Relaxed point defects in TiSi9C10 (P-4m2)

Each is one defect in a periodic cell, named by the atoms that it adds and removes. Nearby atoms may have rearranged, and its site needn't be the most stable one. Unless it was free, the lattice is the bulk crystal's, which may come from another functional.

Ti in place of one C atom (C79Si72Ti9, charge +1, atomic moments summing to 0.6 μB), loosely relaxed in r2SCAN+rVV10:
160
Lattice="6.1932 6.1932 0 -6.1932 6.1932 0 0 0 22.051" pbc="T T T"
Ti 0 5.966 0.018
Ti -3.178 6.294 0.014
Ti 3.178 6.294 0.014
Ti 0 9.035 0.033
Ti 0 2.647 0.097
C 0 4.382 1.297
C -3.066 4.71 1.282
C 3.066 4.71 1.283
C 0 7.513 1.331
C -2.941 7.876 1.267
C 2.941 7.876 1.267
C 0 10.664 1.312
Ti 0 0.206 1.991
Si -1.748 1.767 2.3
Si 1.748 1.767 2.3
Si -1.627 10.687 2.326
Si 1.627 10.687 2.326
Si -1.529 4.642 2.36
Si 1.528 4.642 2.36
Si -1.498 7.696 2.383
Si 1.498 7.696 2.383
C -4.65 6.195 3.406
C 4.65 6.195 3.406
C -1.596 3.152 3.515
C 1.596 3.152 3.515
C -1.547 6.174 3.473
C 1.547 6.174 3.473
C -1.544 9.247 3.494
C 1.544 9.247 3.494
Si 0 3.107 4.545
Si -3.089 6.19 4.543
Si 3.089 6.19 4.543
Si 0 0.015 4.608
Si 0 6.187 4.562
Si -3.078 9.292 4.593
Si 0 9.288 4.568
Si 3.078 9.292 4.593
C 0 1.561 5.63
C 0 4.645 5.633
C -3.121 4.659 5.637
C 3.121 4.659 5.637
C -3.102 7.732 5.631
C 0 7.74 5.634
C 3.102 7.732 5.631
C 0 10.847 5.63
Si -1.552 1.554 6.726
Si 1.552 1.554 6.726
Si -4.647 4.656 6.733
Si -1.552 4.651 6.718
Si 1.552 4.651 6.718
Si 4.647 4.656 6.733
Si -1.547 7.739 6.722
Si 1.547 7.739 6.722
C -1.552 3.104 7.79
C 1.552 3.104 7.79
C -4.649 6.204 7.799
C -1.549 6.196 7.794
C 1.549 6.196 7.794
C 4.649 6.204 7.799
C -1.547 9.294 7.79
C 1.548 9.295 7.79
Si 0 0.01 8.888
Si -3.098 3.105 8.881
Si 0 3.106 8.879
Si 3.098 3.105 8.881
Si -3.097 6.202 8.883
Si 0 6.199 8.881
Si 3.097 6.202 8.883
Si 0 9.296 8.881
C 0 1.561 9.955
C -3.097 4.654 9.953
C 0 4.653 9.953
C 3.097 4.654 9.953
C 0 7.75 9.953
C -3.096 7.752 9.953
C 3.096 7.752 9.953
C 0 10.846 9.954
Si -1.549 1.561 11.038
Si 1.549 1.561 11.039
Si -4.645 4.656 11.038
Si -1.549 4.655 11.038
Si 1.549 4.656 11.038
Si 4.645 4.656 11.038
Si -1.548 7.753 11.038
Si 1.548 7.753 11.038
C -1.549 3.109 12.114
C 1.549 3.109 12.114
C -4.645 6.206 12.111
C -1.548 6.206 12.111
C 1.548 6.206 12.111
C 4.645 6.206 12.111
C -1.548 9.303 12.113
C 1.548 9.303 12.113
Si 0 0.015 13.193
Si -3.097 3.112 13.195
Si 0 3.111 13.195
Si 3.097 3.112 13.195
Si -3.097 6.208 13.193
Si 0 6.208 13.192
Si 3.097 6.208 13.193
Si 0 9.306 13.195
C 0 1.562 14.271
C -3.096 4.662 14.271
C 0 4.663 14.27
C 3.096 4.662 14.271
C -3.096 7.756 14.27
C 0 7.757 14.27
C 3.096 7.756 14.27
C 0 10.857 14.273
Si -1.549 1.567 15.348
Si 1.549 1.567 15.348
Si -1.547 4.665 15.349
Si 1.547 4.665 15.349
Si -1.547 7.757 15.348
Si 1.547 7.757 15.348
Si -4.644 4.664 15.35
Si 4.644 4.664 15.35
C -1.545 3.118 16.422
C 1.545 3.118 16.422
C -4.636 6.214 16.432
C -1.539 6.212 16.434
C 1.539 6.212 16.434
C 4.636 6.214 16.432
C -1.549 9.305 16.424
C 1.549 9.305 16.424
Si 0 0.026 17.491
Si -3.091 3.114 17.492
Si 0 3.122 17.504
Si 3.091 3.114 17.492
Si -3.081 6.222 17.509
Si 0 6.206 17.529
Si 3.081 6.222 17.509
Si 0 9.291 17.496
C 0 10.847 18.549
C 0 1.576 18.563
C -3.057 4.656 18.574
C 0 4.656 18.62
C 3.057 4.656 18.574
C -3.083 7.782 18.587
C 0 7.756 18.611
C 3.083 7.782 18.587
Si -4.606 4.643 19.591
Si 4.606 4.643 19.591
Si -1.547 1.584 19.651
Si 1.547 1.584 19.651
Si -1.538 4.652 19.729
Si 1.538 4.652 19.729
Si -1.548 7.762 19.708
Si 1.548 7.762 19.708
C -4.588 6.219 20.629
C 4.588 6.219 20.629
C -1.499 3.076 20.795
C 1.499 3.076 20.795
C -1.572 6.217 20.8
C 1.573 6.217 20.8
C -1.51 9.367 20.767
C 1.51 9.367 20.767
Ti 0 11.763 21.516
Ti -3.097 3.188 22.017
Ti 3.097 3.188 22.017
